Relaxed crystal structures

Na4PdAuH4 (P4/mmm), relaxed in r2SCAN:
{"group": "P4/mmm", "cell": {"a": 3.67, "c": 11.123}, "sites": [["Na", "2g", 0, 0, 0.3564], ["Na", "2h", 0.5, 0.5, 0.1315], ["Pd", "1a", 0, 0, 0], ["Au", "1d", 0.5, 0.5, 0.5], ["H", "2g", 0, 0, 0.1516], ["H", "2h", 0.5, 0.5, 0.3519]]}

BaPdH6 (R-3m), relaxed in r2SCAN:
{"group": "R-3m", "cell": {"a": 6.967, "c": 6.904}, "sites": [["Ba", "3b", 0, 0, 0.5], ["Pd", "3a", 0, 0, 0], ["H", "18h", 0.108, 0.216, 0.1394]]}

Na2PdH6 (P42/mnm), relaxed in r2SCAN:
{"group": "P4_2/mnm", "cell": {"a": 4.771, "c": 9.315}, "sites": [["Na", "4e", 0, 0, 0.335], ["Pd", "2a", 0, 0, 0], ["H", "4f", 0.2397, 0.2397, 0], ["H", "8j", 0.3301, 0.3301, 0.3774]]}

Na3PdH5 (P4/mbm), relaxed in r2SCAN:
{"group": "P4/mbm", "cell": {"a": 6.427, "c": 5.289}, "sites": [["Na", "2a", 0, 0, 0], ["Na", "4h", 0.1791, 0.6791, 0.5], ["Pd", "2d", 0, 0.5, 0], ["H", "2b", 0, 0, 0.5], ["H", "8k", 0.628, 0.128, 0.2167]]}

MgPdH6 (Fm-3m), relaxed in r2SCAN:
{"group": "Fm-3m", "cell": {"a": 7.035}, "sites": [["Mg", "4b", 0.5, 0.5, 0.5], ["Pd", "4a", 0, 0, 0], ["H", "24e", 0.2277, 0, 0]]}

Na2PdH6 (P-3m1), relaxed in r2SCAN:
{"group": "P-3m1", "cell": {"a": 5.012, "c": 4.816}, "sites": [["Na", "2d", "1/3", "2/3", 0.7924], ["Pd", "1a", 0, 0, 0], ["H", "6i", 0.1517, 0.3034, 0.1977]]}
